Relaxed structures: F-43m ZnTe(110) on Fm-3m Na2Se(111)

6 cells of ZnTe(110) on 8 of Na2Se(111), with [1-10] along [1-21]; the film is strained by +4.4% and −4.1% in the plane and −0.7% along its normal. The learned potential PET-MAD placed the film on the substrate, for up to three pairs of terminations. DFT then relaxed up to 6 Å on each side of the interface, with the rest of the substrate held and the rest of the film rigid, and the same atoms of each slab alone.

The interface (80 Na, 40 Se, 54 Te and 54 Zn atoms), relaxed in r2SCAN+rVV10:
228
Lattice="0 8.2494 0 -19.0511 0 0 0 0 51.2" pbc="T T F"
Na -16.665 1.377 6.821
Na -11.903 1.377 6.821
Na -7.14 1.377 6.821
Na -2.377 1.377 6.821
Na -19.047 5.501 6.821
Na -14.284 5.501 6.821
Na -9.521 5.501 6.821
Na -4.758 5.501 6.821
Se -19.045 2.751 7.693
Se -14.282 2.751 7.693
Se -9.519 2.751 7.693
Se -4.756 2.751 7.693
Se -16.663 6.876 7.693
Se -11.9 6.876 7.693
Se -7.138 6.876 7.693
Se -2.375 6.876 7.693
Na -19.041 0.006 8.715
Na -14.278 0.006 8.715
Na -9.516 0.006 8.715
Na -4.753 0.006 8.715
Na -16.66 4.131 8.715
Na -11.897 4.131 8.715
Na -7.134 4.131 8.715
Na -2.372 4.131 8.715
Na -14.293 2.747 10.641
Na -9.531 2.747 10.641
Na -4.768 2.747 10.641
Na -0.005 2.747 10.641
Na -16.675 6.872 10.641
Na -11.912 6.872 10.641
Na -7.149 6.872 10.641
Na -2.387 6.872 10.641
Se -14.288 0 11.616
Se -9.525 0 11.616
Se -4.763 0 11.616
Se 0 0 11.616
Se -16.67 4.125 11.616
Se -11.907 4.125 11.616
Se -7.144 4.125 11.616
Se -2.381 4.125 11.616
Na -16.67 1.375 12.588
Na -11.907 1.375 12.588
Na -7.144 1.375 12.588
Na -2.381 1.375 12.588
Na -14.288 5.5 12.588
Na -9.525 5.5 12.588
Na -4.763 5.5 12.588
Na 0 5.5 12.588
Na -14.288 0 14.533
Na -9.525 0 14.533
Na -4.763 0 14.533
Na 0 0 14.533
Na -16.67 4.125 14.533
Na -11.907 4.125 14.533
Na -7.144 4.125 14.533
Na -2.381 4.125 14.533
Se -16.67 1.375 15.505
Se -11.907 1.375 15.505
Se -7.144 1.375 15.505
Se -2.381 1.375 15.505
Se -14.288 5.5 15.505
Se -9.525 5.5 15.505
Se -4.763 5.5 15.505
Se 0 5.5 15.505
Na -14.288 2.75 16.477
Na -9.525 2.75 16.477
Na -4.763 2.75 16.477
Na 0 2.75 16.477
Na -16.67 6.875 16.477
Na -11.907 6.875 16.477
Na -7.144 6.875 16.477
Na -2.381 6.875 16.477
Na -16.67 1.375 18.422
Na -11.907 1.375 18.422
Na -7.144 1.375 18.422
Na -2.381 1.375 18.422
Na -14.288 5.5 18.422
Na -9.525 5.5 18.422
Na -4.763 5.5 18.422
Na 0 5.5 18.422
Se -14.288 2.75 19.394
Se -9.525 2.75 19.394
Se -4.763 2.75 19.394
Se 0 2.75 19.394
Se -16.67 6.875 19.394
Se -11.907 6.875 19.394
Se -7.144 6.875 19.394
Se -2.381 6.875 19.394
Na -14.291 0.001 20.377
Na -4.76 0 20.398
Na -16.671 4.122 20.4
Na -11.903 4.123 20.381
Na -7.141 4.123 20.366
Na -2.388 4.123 20.387
Na -19.047 8.247 20.366
Na -9.531 8.244 20.392
Na -4.754 2.725 22.319
Na -0.006 2.725 22.311
Na -14.297 2.762 22.322
Na -9.521 2.76 22.299
Na -11.915 6.844 22.313
Na -16.657 6.868 22.308
Na -7.144 6.867 22.318
Na -2.388 6.896 22.312
Se -11.882 4.126 23.32
Se -7.146 4.117 23.26
Se -2.404 4.104 23.319
Se -19.035 8.246 23.266
Se -14.309 8.238 23.287
Se -4.737 0.003 23.395
Se -16.669 4.117 23.402
Se -9.543 8.228 23.353
Na -11.928 1.358 24.063
Na -7.184 1.375 24.141
Na -4.767 5.48 24.136
Na -0.042 5.492 24.06
Na -16.661 1.359 24.196
Na -14.282 5.508 24.248
Na -9.484 5.491 24.227
Na -2.321 1.381 24.284
Te -19.011 2.03 26.931
Te -12.704 2.035 27.037
Te -12.625 6.161 26.981
Te -6.349 6.158 26.966
Te -6.281 2.043 27.053
Te -19.022 6.163 27.075
Zn -17.652 4.085 27.617
Zn -4.964 8.193 27.63
Zn -11.341 4.078 27.69
Zn -4.987 4.133 27.713
Zn -17.702 8.235 27.719
Zn -11.315 8.243 27.672
Zn -7.707 2.013 29.237
Zn -1.327 2.013 29.18
Zn -14.035 6.141 29.191
Zn -7.699 6.132 29.218
Zn -14.079 2.008 29.261
Te -15.688 4.085 29.295
Te -9.339 4.075 29.313
Te -2.986 4.066 29.322
Zn -1.379 6.134 29.269
Te -15.693 8.192 29.322
Te -9.334 8.199 29.312
Te -2.986 8.209 29.294
Te -18.896 2.014 31.398
Te -12.538 2.011 31.42
Te -6.194 2.009 31.42
Zn -17.26 4.074 31.429
Zn -10.919 4.08 31.441
Zn -4.569 4.068 31.445
Te -18.89 6.134 31.426
Te -12.549 6.137 31.405
Te -6.188 6.138 31.406
Zn -17.273 8.2 31.447
Zn -10.915 8.193 31.438
Zn -4.559 8.203 31.429
Zn -14.085 2.01 33.557
Zn -7.735 2.01 33.557
Zn -1.384 2.01 33.557
Te -15.707 4.073 33.557
Te -9.356 4.073 33.557
Te -3.006 4.073 33.557
Zn -14.085 6.135 33.557
Zn -7.735 6.135 33.557
Zn -1.384 6.135 33.557
Te -15.707 8.198 33.557
Te -9.356 8.198 33.557
Te -3.006 8.198 33.557
Te -18.882 2.011 35.693
Te -12.531 2.011 35.693
Te -6.181 2.011 35.693
Zn -17.26 4.072 35.694
Zn -10.91 4.072 35.694
Zn -4.56 4.072 35.694
Te -18.882 6.136 35.693
Te -12.531 6.136 35.693
Te -6.181 6.136 35.693
Zn -17.26 8.197 35.694
Zn -10.91 8.197 35.694
Zn -4.56 8.197 35.694
Zn -14.085 2.01 37.83
Zn -7.735 2.01 37.83
Zn -1.384 2.01 37.83
Te -15.707 4.073 37.829
Te -9.356 4.073 37.829
Te -3.006 4.073 37.829
Zn -14.085 6.135 37.83
Zn -7.735 6.135 37.83
Zn -1.384 6.135 37.83
Te -15.707 8.198 37.829
Te -9.356 8.198 37.829
Te -3.006 8.198 37.829
Zn -17.276 4.078 39.932
Zn -10.925 4.078 39.932
Zn -4.575 4.078 39.932
Zn -17.276 8.203 39.932
Zn -10.925 8.203 39.932
Zn -4.575 8.203 39.932
Te -18.902 2.017 39.978
Te -12.552 2.017 39.978
Te -6.202 2.017 39.978
Te -18.902 6.142 39.978
Te -12.552 6.142 39.978
Te -6.202 6.142 39.978
Te -15.701 4.084 42.061
Te -9.351 4.084 42.061
Te -3.001 4.084 42.061
Te -15.701 8.209 42.061
Te -9.351 8.209 42.061
Te -3.001 8.209 42.061
Zn -14.072 2.022 42.168
Zn -7.722 2.022 42.168
Zn -1.371 2.022 42.168
Zn -14.072 6.146 42.168
Zn -7.722 6.146 42.168
Zn -1.371 6.146 42.168
Zn -17.741 4.082 43.641
Zn -11.391 4.082 43.641
Zn -5.041 4.082 43.641
Zn -17.741 8.207 43.641
Zn -11.391 8.207 43.641
Zn -5.041 8.207 43.641
Te -19.04 2.021 44.397
Te -12.69 2.021 44.397
Te -6.339 2.021 44.397
Te -19.04 6.146 44.397
Te -12.69 6.146 44.397
Te -6.339 6.146 44.397

The strained slab of F-43m ZnTe(110) alone (54 Te and 54 Zn atoms), relaxed in r2SCAN+rVV10:
108
Lattice="0 8.2494 0 -19.0511 0 0 0 0 30.72" pbc="T T F"
Te -19.027 2.002 6.66
Te -12.677 2.002 6.661
Te -6.327 2.002 6.657
Te -19.028 6.126 6.658
Te -12.677 6.127 6.658
Te -6.327 6.127 6.658
Zn -17.729 4.062 7.414
Zn -11.378 4.064 7.414
Zn -5.029 4.064 7.412
Zn -17.73 8.187 7.417
Zn -11.377 8.189 7.415
Zn -5.028 8.188 7.412
Zn -14.063 2.003 8.887
Zn -7.712 2.003 8.885
Zn -1.363 2.002 8.887
Zn -14.063 6.128 8.886
Zn -7.713 6.127 8.885
Zn -1.363 6.126 8.886
Te -15.693 4.065 8.994
Te -9.343 4.066 8.995
Te -2.994 4.064 8.994
Te -15.694 8.191 8.994
Te -9.341 8.189 8.994
Te -2.994 8.19 8.994
Te -18.894 1.998 11.079
Te -12.543 1.997 11.08
Te -6.193 1.998 11.079
Zn -17.268 4.059 11.12
Zn -10.918 4.059 11.121
Zn -4.568 4.058 11.12
Te -18.894 6.122 11.079
Te -12.544 6.123 11.079
Te -6.193 6.122 11.079
Zn -17.268 8.184 11.12
Zn -10.917 8.183 11.12
Zn -4.567 8.183 11.12
Zn -14.08 1.991 13.224
Zn -7.729 1.991 13.224
Zn -1.379 1.991 13.224
Te -15.701 4.054 13.223
Te -9.351 4.054 13.223
Te -3.001 4.054 13.223
Zn -14.08 6.115 13.224
Zn -7.729 6.115 13.224
Zn -1.379 6.115 13.224
Te -15.701 8.179 13.223
Te -9.351 8.179 13.223
Te -3.001 8.179 13.223
Te -18.877 1.992 15.359
Te -12.526 1.992 15.359
Te -6.176 1.992 15.359
Zn -17.255 4.053 15.36
Zn -10.905 4.053 15.36
Zn -4.554 4.053 15.36
Te -18.877 6.117 15.359
Te -12.526 6.117 15.359
Te -6.176 6.117 15.359
Zn -17.255 8.178 15.36
Zn -10.905 8.178 15.36
Zn -4.554 8.178 15.36
Zn -14.08 1.991 17.496
Zn -7.729 1.991 17.496
Zn -1.379 1.991 17.496
Te -15.701 4.054 17.496
Te -9.351 4.054 17.496
Te -3.001 4.054 17.496
Zn -14.08 6.115 17.496
Zn -7.729 6.115 17.496
Zn -1.379 6.115 17.496
Te -15.701 8.179 17.496
Te -9.351 8.179 17.496
Te -3.001 8.179 17.496
Te -18.897 1.998 19.645
Te -12.547 1.998 19.645
Te -6.196 1.998 19.645
Zn -17.271 4.059 19.598
Zn -10.92 4.059 19.598
Zn -4.57 4.059 19.598
Te -18.897 6.123 19.645
Te -12.547 6.123 19.645
Te -6.196 6.123 19.645
Zn -17.271 8.184 19.598
Zn -10.92 8.184 19.598
Zn -4.57 8.184 19.598
Te -15.696 4.065 21.727
Te -9.346 4.065 21.727
Te -2.995 4.065 21.727
Te -15.696 8.19 21.727
Te -9.346 8.19 21.727
Te -2.995 8.19 21.727
Zn -14.067 2.003 21.835
Zn -7.716 2.003 21.835
Zn -1.366 2.003 21.835
Zn -14.067 6.127 21.835
Zn -7.716 6.127 21.835
Zn -1.366 6.127 21.835
Zn -17.736 4.063 23.307
Zn -11.386 4.063 23.307
Zn -5.035 4.063 23.307
Zn -17.736 8.188 23.307
Zn -11.386 8.188 23.307
Zn -5.035 8.188 23.307
Te -19.035 2.002 24.063
Te -12.684 2.002 24.063
Te -6.334 2.002 24.063
Te -19.035 6.126 24.063
Te -12.684 6.126 24.063
Te -6.334 6.126 24.063
